Relaxed point defects in Sr2Ga2Ge2O (P63/mmc)

Each is one defect in a periodic cell, named by the atoms that it adds and removes. Nearby atoms may have rearranged, and its site needn't be the most stable one. Unless it was free, the lattice is the bulk crystal's, which may come from another functional.

One O vacancy (Ga28Ge28O13Sr28, charge +2), loosely relaxed in r2SCAN+rVV10:
97
Lattice="-8.4742 7.3389 0 -10.5928 -3.6694 0 -2.1186 3.6694 19.2653" pbc="T T T"
Ge -14.829 1.226 2.07
Ge -6.34 1.225 2.072
Ge -12.701 4.89 2.09
Ge -8.464 4.883 2.071
Ge -10.586 1.205 2.173
Ge -2.095 1.229 2.179
Ge -16.948 4.903 2.189
Ga -10.563 -1.219 2.46
Ga -6.303 -1.195 2.747
Ga -16.928 2.428 2.744
Ga -12.712 2.453 2.747
Ga -8.421 2.451 2.741
Ga -4.221 2.472 2.739
Ga -10.551 6.095 2.748
Sr -12.702 0.009 4.822
Sr -8.437 0.013 4.824
Sr -4.199 0.017 4.822
O -12.712 2.439 4.82
O -8.448 2.441 4.819
O -16.944 2.463 4.82
O -4.21 2.482 4.816
Sr -14.823 3.693 4.822
Sr -10.576 3.658 4.822
Sr -6.339 3.678 4.824
O -10.552 6.115 4.819
O -14.803 6.156 4.822
Sr -8.457 7.333 4.824
Ga -12.714 2.455 6.894
Ga -8.423 2.454 6.896
Ga -4.225 2.466 6.894
Ga -14.778 6.14 6.897
Ga -10.554 6.1 6.892
Ga -6.333 6.098 6.896
Ga -10.562 -1.216 7.168
Ge -10.589 1.208 7.447
Ge -2.094 1.234 7.45
Ge -16.95 4.903 7.442
Ge -6.344 1.221 7.547
Ge -12.701 4.89 7.535
Ge -8.466 4.884 7.548
Ge -14.827 1.219 7.55
Sr -12.731 0.015 9.693
Sr -8.451 0.015 9.693
Sr -14.821 3.658 9.658
Sr -10.586 3.673 9.662
Sr -6.354 3.67 9.677
Sr -12.722 7.336 9.66
Sr -8.46 7.309 9.687
Ge -12.717 2.448 11.724
Ge -8.485 2.447 11.729
Ge -4.244 2.438 11.73
Ge -19.071 6.115 11.743
Ge -14.837 6.112 11.737
Ge -10.601 6.12 11.732
Ge -6.36 6.119 11.733
Ga -14.857 1.216 12.38
Ga -10.619 1.222 12.383
Ga -6.385 1.218 12.379
Ga -16.974 4.884 12.381
Ga -12.738 4.886 12.38
Ga -8.501 4.888 12.378
Ga -10.62 8.556 12.379
Sr -12.726 -0.013 14.442
O -10.611 1.208 14.446
O -6.375 1.206 14.448
Sr -14.844 3.654 14.444
Sr -10.613 3.657 14.442
Sr -6.374 3.658 14.445
O -12.73 4.877 14.445
O -8.494 4.876 14.444
O -4.254 4.87 14.441
Sr -16.968 7.326 14.446
Sr -12.73 7.328 14.444
Sr -8.489 7.328 14.446
O -16.962 4.873 14.457
O -10.61 8.543 14.452
Ga -10.623 1.217 16.515
Ga -16.974 4.882 16.513
Ga -12.736 4.885 16.517
Ga -8.503 4.886 16.514
Ga -4.263 4.884 16.515
Ga -14.857 8.556 16.515
Ga -10.618 8.555 16.514
Ge -12.718 2.444 17.169
Ge -8.483 2.44 17.165
Ge -19.069 6.119 17.171
Ge -14.833 6.116 17.167
Ge -10.604 6.113 17.171
Ge -6.36 6.103 17.174
Ge -12.719 9.786 17.172
Sr -14.848 3.672 19.2
Sr -10.579 3.678 19.202
Sr -6.357 3.672 19.234
Sr -16.942 7.323 19.232
Sr -12.704 7.345 19.232
Sr -8.471 7.344 19.216
Sr -10.585 10.988 19.205

One O vacancy (Ga28Ge28O13Sr28, charge +1, atomic moments summing to 0.4 μB), relaxed in r2SCAN+rVV10:
97
Lattice="-8.4742 7.3389 0 -10.5928 -3.6694 0 -2.1186 3.6694 19.2653" pbc="T T T"
Ge -8.468 -2.44 2.142
Ge -14.826 1.224 2.081
Ge -10.59 1.215 2.136
Ge -6.342 1.224 2.085
Ge -2.104 1.226 2.138
Ge -12.701 4.893 2.086
Ge -8.463 4.886 2.082
Ga -10.564 -1.217 2.606
Ga -6.314 -1.207 2.744
Ga -16.921 2.441 2.743
Ga -8.437 2.449 2.739
Ga -12.701 2.454 2.745
Ga -4.214 2.462 2.74
Ga -10.558 6.108 2.747
Sr -12.699 0.008 4.821
Sr -8.445 0.01 4.822
Sr -4.203 0.014 4.821
O -8.448 2.447 4.818
O -16.939 2.463 4.819
O -12.706 2.45 4.819
O -4.214 2.469 4.818
Sr -14.82 3.691 4.821
Sr -10.574 3.662 4.821
Sr -6.338 3.679 4.821
O -14.805 6.148 4.819
O -10.56 6.118 4.82
Sr -8.456 7.341 4.824
Ga -12.701 2.456 6.893
Ga -8.436 2.452 6.895
Ga -4.219 2.457 6.896
Ga -14.786 6.13 6.894
Ga -10.561 6.108 6.893
Ga -6.326 6.108 6.893
Ga -10.565 -1.214 7.025
Ge -14.824 1.219 7.544
Ge -10.589 1.217 7.483
Ge -6.347 1.22 7.542
Ge -2.102 1.228 7.485
Ge -16.944 4.899 7.475
Ge -12.702 4.891 7.543
Ge -8.464 4.888 7.542
Sr -14.823 3.66 9.649
Sr -12.712 0.001 9.655
Sr -8.47 -0.001 9.656
Sr -10.589 3.671 9.652
Sr -6.35 3.667 9.657
Sr -12.717 7.337 9.652
Sr -8.466 7.335 9.653
Ge -12.715 2.444 11.723
Ge -8.482 2.445 11.732
Ge -4.243 2.443 11.73
Ge -19.073 6.114 11.742
Ge -14.837 6.113 11.731
Ge -10.599 6.12 11.73
Ge -6.361 6.117 11.731
Ga -14.855 1.217 12.376
Ga -10.619 1.22 12.378
Ga -6.383 1.216 12.373
Ga -16.973 4.885 12.375
Ga -12.737 4.885 12.377
Ga -8.501 4.888 12.374
Ga -10.621 8.556 12.376
Sr -12.727 -0.012 14.441
O -10.609 1.206 14.445
O -6.372 1.206 14.445
Sr -14.845 3.657 14.441
Sr -10.61 3.656 14.44
Sr -6.372 3.658 14.443
O -12.727 4.875 14.445
O -8.491 4.875 14.444
O -4.253 4.874 14.442
Sr -16.965 7.326 14.442
Sr -12.728 7.327 14.441
Sr -8.489 7.328 14.441
O -10.609 8.544 14.449
O -16.963 4.875 14.451
Ga -10.621 1.215 16.516
Ga -16.973 4.883 16.515
Ga -12.737 4.885 16.519
Ga -8.501 4.885 16.515
Ga -4.264 4.885 16.517
Ga -14.855 8.554 16.514
Ga -10.618 8.555 16.516
Ge -12.718 2.444 17.169
Ge -8.483 2.441 17.174
Ge -19.071 6.116 17.175
Ge -14.833 6.112 17.179
Ge -10.6 6.112 17.173
Ge -6.36 6.11 17.176
Ge -12.716 9.785 17.177
Sr -12.71 0 19.247
Sr -14.83 3.662 19.246
Sr -10.597 3.665 19.245
Sr -6.352 3.673 19.247
Sr -16.946 7.324 19.25
Sr -12.706 7.343 19.25
Sr -8.469 7.343 19.243

One Ge vacancy (Ga28Ge27O14Sr28, charge +2), loosely relaxed in r2SCAN+rVV10:
97
Lattice="-8.4742 7.3389 0 -10.5928 -3.6694 0 -2.1186 3.6694 19.2653" pbc="T T T"
Sr -12.706 0 0.04
Sr -8.47 0.003 0.034
Sr -4.234 0.003 0.026
Sr -14.826 3.672 0.047
Sr -10.593 3.677 0.034
Sr -8.478 7.342 0.044
Sr -6.353 3.673 0.056
Ge -8.471 -2.446 2.107
Ge -14.818 1.225 2.119
Ge -10.58 1.223 2.103
Ge -6.349 1.221 2.115
Ge -2.114 1.226 2.105
Ge -12.703 4.896 2.112
Ge -8.47 4.896 2.12
Ga -10.567 -1.218 2.749
Ga -6.336 -1.224 2.749
Ga -4.209 2.449 2.749
Ga -12.672 2.451 2.747
Ga -8.45 2.45 2.749
Ga -10.57 6.128 2.748
Ga -16.919 2.454 2.751
O -10.585 -1.211 4.821
Sr -12.699 0.006 4.811
Sr -8.468 0.004 4.812
Sr -4.24 0.003 4.811
O -16.929 2.466 4.83
O -12.674 2.455 4.827
O -8.468 2.455 4.833
O -4.221 2.452 4.831
Sr -14.802 3.668 4.81
Sr -10.573 3.695 4.812
Sr -6.343 3.677 4.814
O -14.832 6.117 4.829
O -10.586 6.151 4.831
Sr -8.459 7.348 4.812
Ga -10.573 -1.225 6.883
Ga -12.682 2.446 6.88
Ga -8.453 2.439 6.879
Ga -4.208 2.451 6.882
Ga -14.816 6.11 6.878
Ga -10.575 6.124 6.88
Ga -6.338 6.12 6.879
Ge -14.827 1.225 7.52
Ge -6.348 1.212 7.522
Ge -12.714 4.891 7.523
Ge -8.481 4.89 7.512
Ge -10.592 1.194 7.557
Ge -2.103 1.228 7.56
Ge -16.969 4.893 7.552
Sr -10.609 3.655 9.549
Sr -6.388 3.661 9.531
Sr -12.772 0.02 9.602
Sr -8.429 0.007 9.588
Sr -14.844 3.664 9.562
Sr -12.712 7.33 9.578
Sr -8.491 7.274 9.611
Ge -12.752 2.421 11.689
Ge -8.503 2.437 11.685
Ge -4.301 2.537 11.671
Ge -14.815 6.073 11.71
Ge -10.582 6.056 11.689
Ge -6.396 6.067 11.684
Ga -10.643 8.568 12.336
Ga -6.364 1.213 12.385
Ga -14.883 1.266 12.402
Ga -10.634 1.394 12.384
Ga -16.861 4.801 12.375
Ga -12.662 4.852 12.436
Ga -8.518 4.883 12.423
O -17.009 4.905 14.344
O -10.56 8.59 14.309
Sr -12.754 0.027 14.439
O -10.601 1.17 14.357
O -6.35 1.209 14.424
O -8.477 4.866 14.449
O -4.267 4.924 14.435
Sr -14.829 3.699 14.507
Sr -10.584 3.661 14.549
Sr -6.359 3.657 14.473
O -12.695 4.888 14.454
Sr -16.938 7.344 14.466
Sr -12.708 7.338 14.502
Sr -8.487 7.311 14.457
Ga -10.616 1.208 16.542
Ga -16.989 4.897 16.548
Ga -8.483 4.897 16.543
Ga -4.262 4.906 16.524
Ga -14.847 8.559 16.531
Ga -10.602 8.582 16.537
Ga -12.726 4.896 16.557
Ge -4.23 2.458 17.14
Ge -19.071 6.122 17.148
Ge -12.705 2.443 17.162
Ge -8.477 2.44 17.163
Ge -14.842 6.117 17.156
Ge -10.584 6.142 17.16
Ge -6.358 6.134 17.164

One Ge vacancy (Ga28Ge27O14Sr28, charge -2), loosely relaxed in r2SCAN+rVV10:
97
Lattice="-8.4742 7.3389 0 -10.5928 -3.6694 0 -2.1186 3.6694 19.2653" pbc="T T T"
Ge -8.466 -2.441 2.095
Ge -14.815 1.222 2.103
Ge -10.581 1.227 2.085
Ge -6.352 1.22 2.099
Ge -2.116 1.229 2.091
Ge -12.701 4.901 2.1
Ge -8.469 4.898 2.107
Ga -10.564 -1.212 2.746
Ga -6.332 -1.218 2.753
Ga -4.212 2.45 2.755
Ga -16.913 2.455 2.754
Ga -12.673 2.454 2.753
Ga -8.449 2.454 2.754
Ga -10.567 6.131 2.754
O -10.58 -1.203 4.813
Sr -12.702 0.009 4.848
Sr -8.461 0.016 4.847
O -16.923 2.468 4.833
O -12.679 2.459 4.827
O -8.466 2.467 4.835
O -4.225 2.456 4.834
O -14.825 6.127 4.838
O -10.579 6.153 4.837
Sr -8.451 7.353 4.847
Sr -4.233 0.008 4.855
Sr -14.802 3.677 4.851
Sr -10.575 3.697 4.853
Sr -6.342 3.682 4.857
Ga -10.568 -1.213 6.931
Ga -12.679 2.446 6.952
Ga -8.452 2.454 6.957
Ga -4.213 2.453 6.958
Ga -14.816 6.121 6.952
Ga -10.562 6.134 6.951
Ga -6.328 6.126 6.955
Ge -14.814 1.22 7.587
Ge -10.587 1.204 7.594
Ge -6.366 1.214 7.591
Ge -2.094 1.243 7.596
Ge -16.968 4.904 7.589
Ge -12.706 4.891 7.57
Ge -8.472 4.911 7.588
Sr -14.831 3.68 9.711
Sr -10.601 3.663 9.722
Sr -6.368 3.667 9.724
Sr -12.696 7.335 9.701
Sr -12.692 -0.003 9.851
Sr -8.52 -0.021 9.866
Sr -8.468 7.389 9.855
Ge -4.257 2.398 11.775
Ge -12.753 2.467 11.797
Ge -8.508 2.478 11.784
Ge -14.782 6.119 11.753
Ge -10.602 6.089 11.782
Ge -6.335 6.124 11.771
Ga -10.634 1.017 12.17
Ga -17.059 5.005 12.196
Ga -10.479 8.643 12.202
Ga -6.386 1.234 12.313
Ga -12.722 4.897 12.333
Ga -8.462 4.898 12.307
Ga -4.301 4.865 12.322
Sr -10.614 3.562 14.319
Sr -14.892 3.709 14.337
Sr -8.483 7.311 14.345
Sr -12.64 7.356 14.343
Sr -12.768 0.014 14.354
O -10.611 1.093 14.389
O -6.324 1.194 14.438
Sr -6.389 3.648 14.399
O -17.025 4.925 14.397
O -12.716 4.882 14.439
O -8.514 4.856 14.434
O -4.297 4.907 14.436
Sr -16.934 7.344 14.363
O -10.529 8.599 14.417
Ga -12.729 4.89 16.444
Ga -10.621 1.179 16.452
Ga -16.996 4.901 16.462
Ga -8.531 4.879 16.455
Ga -4.279 4.915 16.462
Ga -14.828 8.539 16.464
Ga -10.594 8.581 16.461
Ge -12.71 2.44 17.112
Ge -8.479 2.427 17.115
Ge -4.232 2.458 17.129
Ge -14.835 6.103 17.133
Ge -10.602 6.131 17.132
Ge -6.385 6.126 17.129
Ge -19.069 6.113 17.178
Sr -12.712 0.006 19.227
Sr -14.826 3.67 19.205
Sr -10.588 3.668 19.197
Sr -6.361 3.667 19.2
Sr -16.934 7.341 19.231
Sr -12.712 7.345 19.212
Sr -8.481 7.335 19.238

One Ge vacancy (Ga28Ge27O14Sr28, charge +1, atomic moments summing to 0.5 μB), loosely relaxed in r2SCAN+rVV10:
97
Lattice="-8.4742 7.3389 0 -10.5928 -3.6694 0 -2.1186 3.6694 19.2653" pbc="T T T"
Sr -12.708 -0.006 0.012
Sr -8.477 0.003 0.006
Sr -4.229 0.012 0.002
Sr -0.004 0.006 0.027
Sr -14.83 3.661 0.027
Sr -10.586 3.674 0.009
Sr -6.352 3.674 0.036
Ge -8.472 -2.446 2.095
Ge -14.82 1.223 2.101
Ge -10.581 1.223 2.088
Ge -6.351 1.22 2.101
Ge -2.117 1.227 2.088
Ge -12.704 4.895 2.101
Ge -8.472 4.893 2.103
Ga -12.674 2.447 2.75
Ga -10.569 6.13 2.75
Ga -10.569 -1.217 2.753
Ga -6.338 -1.223 2.751
Ga -8.451 2.45 2.751
Ga -16.919 2.451 2.75
Ga -4.21 2.45 2.75
O -10.583 -1.21 4.822
Sr -12.7 0.004 4.826
Sr -8.466 0.007 4.829
Sr -4.239 0.004 4.828
O -16.926 2.464 4.828
O -12.675 2.452 4.827
O -8.47 2.458 4.835
O -4.223 2.453 4.828
Sr -14.802 3.667 4.825
Sr -10.575 3.695 4.826
Sr -6.344 3.677 4.83
O -14.83 6.117 4.831
O -10.584 6.15 4.828
Sr -8.456 7.348 4.827
Ga -10.572 -1.224 6.897
Ga -12.684 2.441 6.895
Ga -8.455 2.444 6.897
Ga -4.212 2.446 6.896
Ga -14.817 6.112 6.894
Ga -10.571 6.124 6.892
Ga -6.333 6.119 6.894
Ge -14.823 1.214 7.542
Ge -6.354 1.214 7.547
Ge -12.712 4.888 7.534
Ge -8.476 4.897 7.542
Ge -10.592 1.194 7.572
Ge -2.104 1.227 7.568
Ge -16.968 4.893 7.565
Sr -8.428 0.008 9.641
Sr -14.843 3.662 9.6
Sr -10.606 3.651 9.588
Sr -6.379 3.668 9.589
Sr -12.717 7.334 9.62
Sr -12.766 0.002 9.663
Sr -8.494 7.304 9.678
Ge -12.739 2.405 11.701
Ge -8.489 2.432 11.709
Ge -4.302 2.5 11.697
Ge -14.809 6.073 11.722
Ge -10.6 6.066 11.707
Ge -6.389 6.126 11.715
Ga -16.96 4.929 12.34
Ga -10.572 8.616 12.29
Ga -6.357 1.216 12.381
Ga -14.885 1.251 12.387
Ga -10.603 1.27 12.361
Ga -12.676 4.842 12.404
Ga -8.511 4.892 12.388
O -10.539 8.601 14.33
Sr -12.765 0.027 14.432
O -10.604 1.145 14.368
O -6.327 1.203 14.44
Sr -14.868 3.712 14.436
O -17.025 4.925 14.368
O -12.706 4.881 14.439
O -8.49 4.855 14.437
O -4.279 4.926 14.443
Sr -12.667 7.347 14.421
Sr -8.487 7.306 14.438
Sr -10.593 3.629 14.487
Sr -6.365 3.654 14.451
Sr -16.926 7.354 14.464
Ga -10.62 1.199 16.534
Ga -16.992 4.902 16.528
Ga -12.729 4.894 16.507
Ga -8.496 4.889 16.516
Ga -4.27 4.916 16.515
Ga -14.825 8.554 16.519
Ga -10.594 8.583 16.504
Ge -4.221 2.458 17.143
Ge -10.592 6.14 17.147
Ge -12.708 2.448 17.155
Ge -8.476 2.434 17.152
Ge -19.071 6.12 17.174
Ge -14.835 6.111 17.153
Ge -6.368 6.135 17.165

One Ge vacancy (Ga28Ge27O14Sr28, charge -1, atomic moments summing to 0.5 μB), relaxed in r2SCAN+rVV10:
97
Lattice="-8.4742 7.3389 0 -10.5928 -3.6694 0 -2.1186 3.6694 19.2653" pbc="T T T"
Ge -8.467 -2.443 2.096
Ge -14.817 1.222 2.106
Ge -10.581 1.225 2.086
Ge -6.353 1.22 2.103
Ge -2.117 1.229 2.09
Ge -12.702 4.898 2.103
Ge -8.47 4.896 2.11
Ga -10.566 -1.213 2.747
Ga -6.333 -1.22 2.755
Ga -4.214 2.45 2.758
Ga -16.915 2.454 2.757
Ga -12.673 2.451 2.755
Ga -8.451 2.453 2.758
Ga -10.568 6.131 2.756
O -10.58 -1.203 4.817
Sr -12.701 0.007 4.844
Sr -8.461 0.014 4.847
O -16.925 2.467 4.842
O -12.679 2.456 4.835
O -8.469 2.465 4.847
O -4.225 2.455 4.84
Sr -14.802 3.674 4.849
O -14.826 6.124 4.844
O -10.579 6.152 4.842
Sr -8.452 7.352 4.845
Sr -4.234 0.007 4.851
Sr -10.576 3.697 4.852
Sr -6.343 3.681 4.856
Ga -10.568 -1.216 6.915
Ga -12.681 2.444 6.936
Ga -8.453 2.453 6.945
Ga -4.212 2.451 6.941
Ga -14.815 6.118 6.936
Ga -10.567 6.131 6.935
Ga -6.331 6.123 6.942
Ge -14.815 1.216 7.575
Ge -10.591 1.2 7.591
Ge -6.359 1.216 7.576
Ge -2.097 1.238 7.583
Ge -16.968 4.901 7.583
Ge -12.709 4.89 7.56
Ge -8.476 4.909 7.576
Sr -14.835 3.668 9.672
Sr -10.602 3.662 9.68
Sr -6.365 3.674 9.685
Sr -12.7 7.336 9.68
Sr -12.706 -0.015 9.8
Sr -8.469 0 9.77
Sr -8.488 7.369 9.795
Ge -14.794 6.094 11.739
Ge -12.74 2.431 11.766
Ge -4.272 2.418 11.765
Ge -8.5 2.463 11.765
Ge -10.617 6.095 11.765
Ge -6.362 6.146 11.752
Ga -10.597 1.071 12.243
Ga -17.037 5.008 12.241
Ga -10.471 8.661 12.211
Ga -6.378 1.228 12.331
Ga -8.493 4.899 12.34
Ga -4.297 4.882 12.344
Ga -12.705 4.863 12.37
Sr -12.772 0.012 14.38
O -10.61 1.103 14.376
O -6.319 1.196 14.434
Sr -10.609 3.578 14.373
Sr -6.382 3.649 14.416
Sr -14.894 3.711 14.365
O -17.034 4.93 14.38
O -12.716 4.878 14.44
O -8.512 4.851 14.437
O -4.293 4.915 14.435
Sr -8.491 7.307 14.375
Sr -16.924 7.351 14.404
Sr -12.636 7.359 14.353
O -10.528 8.6 14.41
Ga -10.623 1.184 16.463
Ga -16.998 4.902 16.465
Ga -12.731 4.891 16.46
Ga -8.524 4.878 16.477
Ga -4.278 4.917 16.479
Ga -14.822 8.542 16.476
Ga -10.596 8.58 16.467
Ge -12.709 2.443 17.117
Ge -8.479 2.426 17.118
Ge -4.231 2.46 17.132
Ge -14.838 6.103 17.128
Ge -10.602 6.129 17.133
Ge -6.383 6.131 17.13
Ge -19.069 6.116 17.173
Sr -12.713 0.005 19.24
Sr -14.827 3.669 19.218
Sr -10.59 3.669 19.212
Sr -6.359 3.672 19.213
Sr -16.936 7.338 19.242
Sr -12.71 7.345 19.22
Sr -8.481 7.336 19.247

One Sr vacancy (Ga28Ge28O14Sr27, charge -2), relaxed in r2SCAN+rVV10:
97
Lattice="-8.4742 7.3389 0 -10.5928 -3.6694 0 -2.1186 3.6694 19.2653" pbc="T T T"
Ge -8.476 -2.452 2.073
Ge -14.824 1.218 2.091
Ge -10.578 1.225 2.101
Ge -6.348 1.225 2.102
Ge -2.097 1.219 2.079
Ge -12.708 4.893 2.101
Ge -8.462 4.91 2.073
Ga -10.564 -1.244 2.708
Ga -6.349 -1.228 2.74
Ga -12.683 2.446 2.728
Ga -4.187 2.442 2.733
Ga -16.935 2.467 2.713
Ga -8.441 2.48 2.735
Ga -10.539 6.133 2.696
O -10.579 -1.208 4.843
Sr -12.696 0.004 4.8
Sr -8.456 -0.004 4.798
Sr -4.205 0.014 4.795
O -16.925 2.464 4.838
O -12.69 2.462 4.835
Sr -14.813 3.683 4.802
Sr -10.564 3.681 4.799
Sr -6.346 3.685 4.8
O -10.571 6.128 4.838
Sr -8.454 7.348 4.793
O -8.454 2.44 4.858
O -4.235 2.47 4.857
O -14.792 6.141 4.858
Ga -10.565 -1.221 6.887
Ga -12.68 2.449 6.891
Ga -8.445 2.441 6.892
Ga -4.213 2.452 6.89
Ga -14.791 6.124 6.893
Ga -10.559 6.117 6.881
Ga -6.323 6.119 6.889
Ge -14.817 1.224 7.549
Ge -10.588 1.219 7.544
Ge -2.111 1.219 7.545
Ge -16.937 4.891 7.542
Ge -12.697 4.888 7.543
Ge -8.462 4.888 7.546
Ge -6.346 1.221 7.557
Sr -12.712 0 9.629
Sr -8.481 0.001 9.627
Sr -14.828 3.665 9.628
Sr -10.588 3.661 9.625
Sr -6.353 3.666 9.626
Sr -12.704 7.337 9.625
Sr -8.469 7.341 9.622
Ge -12.717 2.444 11.713
Ge -8.483 2.447 11.713
Ge -4.247 2.443 11.711
Ge -19.071 6.115 11.716
Ge -14.83 6.116 11.7
Ge -10.592 6.116 11.718
Ge -6.361 6.11 11.712
Ga -14.857 1.213 12.375
Ga -10.619 1.219 12.373
Ga -6.391 1.213 12.368
Ga -16.965 4.884 12.367
Ga -12.735 4.891 12.368
Ga -8.498 4.884 12.367
Ga -10.619 8.558 12.37
O -10.608 1.208 14.417
O -6.389 1.194 14.403
O -16.946 4.863 14.398
O -12.726 4.893 14.407
O -8.488 4.874 14.422
O -4.257 4.871 14.419
O -10.604 8.545 14.415
Sr -12.727 -0.009 14.465
Sr -14.835 3.649 14.462
Sr -10.614 3.655 14.46
Sr -6.366 3.651 14.457
Sr -16.974 7.319 14.462
Sr -12.726 7.338 14.461
Sr -8.486 7.331 14.457
Ga -16.993 4.898 16.526
Ga -12.743 4.857 16.523
Ga -8.502 4.889 16.529
Ga -14.831 8.563 16.523
Ga -10.612 8.581 16.543
Ga -10.644 1.206 16.553
Ga -4.245 4.87 16.555
Ge -12.721 2.426 17.184
Ge -8.473 2.439 17.153
Ge -19.083 6.122 17.177
Ge -14.834 6.113 17.163
Ge -10.603 6.114 17.164
Ge -6.36 6.119 17.155
Ge -12.7 9.788 17.176
Sr -14.786 3.615 19.258
Sr -10.626 3.602 19.259
Sr -6.286 3.669 19.262
Sr -17.013 7.325 19.261
Sr -12.681 7.4 19.258
Sr -8.502 7.396 19.262

One Sr vacancy (Ga28Ge28O14Sr27, charge -1, atomic moments summing to 0.6 μB), loosely relaxed in r2SCAN+rVV10:
97
Lattice="-8.4742 7.3389 0 -10.5928 -3.6694 0 -2.1186 3.6694 19.2653" pbc="T T T"
Ge -8.477 -2.454 2.075
Ge -14.816 1.219 2.1
Ge -10.572 1.226 2.098
Ge -6.343 1.227 2.098
Ge -2.09 1.214 2.064
Ge -12.705 4.899 2.1
Ge -8.459 4.922 2.065
Ga -10.575 -1.256 2.73
Ga -12.687 2.443 2.745
Ga -4.192 2.432 2.748
Ga -16.941 2.456 2.732
Ga -8.448 2.475 2.746
Ga -10.549 6.126 2.731
Ga -6.358 -1.237 2.751
O -10.579 -1.21 4.837
Sr -12.698 0.001 4.813
Sr -8.461 0 4.809
Sr -4.213 0.009 4.81
O -8.457 2.447 4.846
O -16.929 2.461 4.836
O -12.696 2.458 4.829
O -4.234 2.466 4.847
Sr -14.818 3.68 4.814
Sr -10.574 3.677 4.813
Sr -6.345 3.681 4.811
O -14.8 6.138 4.85
O -10.575 6.125 4.841
Sr -8.459 7.344 4.809
Ga -10.568 -1.222 6.887
Ga -12.687 2.445 6.889
Ga -8.448 2.441 6.886
Ga -4.217 2.448 6.886
Ga -14.798 6.12 6.887
Ga -10.566 6.116 6.89
Ga -6.327 6.117 6.888
Ge -14.821 1.221 7.542
Ge -10.587 1.22 7.539
Ge -2.111 1.222 7.541
Ge -16.938 4.892 7.537
Ge -12.7 4.886 7.541
Ge -8.464 4.889 7.536
Ge -6.348 1.221 7.551
Sr -12.712 0 9.629
Sr -8.475 0 9.628
Sr -14.829 3.665 9.627
Sr -10.59 3.663 9.627
Sr -6.352 3.666 9.628
Sr -12.709 7.34 9.628
Sr -8.469 7.338 9.627
Ge -12.717 2.444 11.717
Ge -8.482 2.448 11.712
Ge -4.241 2.444 11.718
Ge -19.071 6.115 11.715
Ge -14.83 6.117 11.706
Ge -10.592 6.115 11.722
Ge -6.361 6.113 11.716
Ga -14.853 1.218 12.373
Ga -10.616 1.22 12.373
Ga -6.383 1.218 12.367
Ga -16.964 4.888 12.366
Ga -12.732 4.891 12.369
Ga -8.493 4.887 12.374
Ga -10.613 8.559 12.377
O -10.606 1.21 14.422
O -6.381 1.197 14.403
Sr -14.834 3.654 14.444
Sr -10.606 3.657 14.444
Sr -6.363 3.655 14.443
O -16.945 4.87 14.404
O -12.722 4.889 14.41
O -8.484 4.877 14.434
O -4.251 4.874 14.424
Sr -16.968 7.327 14.445
Sr -12.721 7.336 14.447
Sr -8.482 7.335 14.444
O -10.601 8.544 14.427
Sr -12.722 -0.009 14.452
Ga -10.633 1.209 16.531
Ga -16.987 4.903 16.503
Ga -12.734 4.861 16.508
Ga -8.491 4.892 16.517
Ga -4.237 4.878 16.53
Ga -14.823 8.573 16.502
Ga -10.607 8.595 16.534
Ge -12.722 2.416 17.194
Ge -8.477 2.434 17.157
Ge -19.088 6.12 17.193
Ge -14.839 6.11 17.158
Ge -10.608 6.11 17.151
Ge -6.361 6.118 17.159
Ge -12.707 9.788 17.188
Sr -14.79 3.605 19.259
Sr -10.626 3.601 19.261
Sr -6.283 3.678 19.262
Sr -17.014 7.322 19.26
Sr -12.678 7.404 19.26
Sr -8.505 7.403 19.263
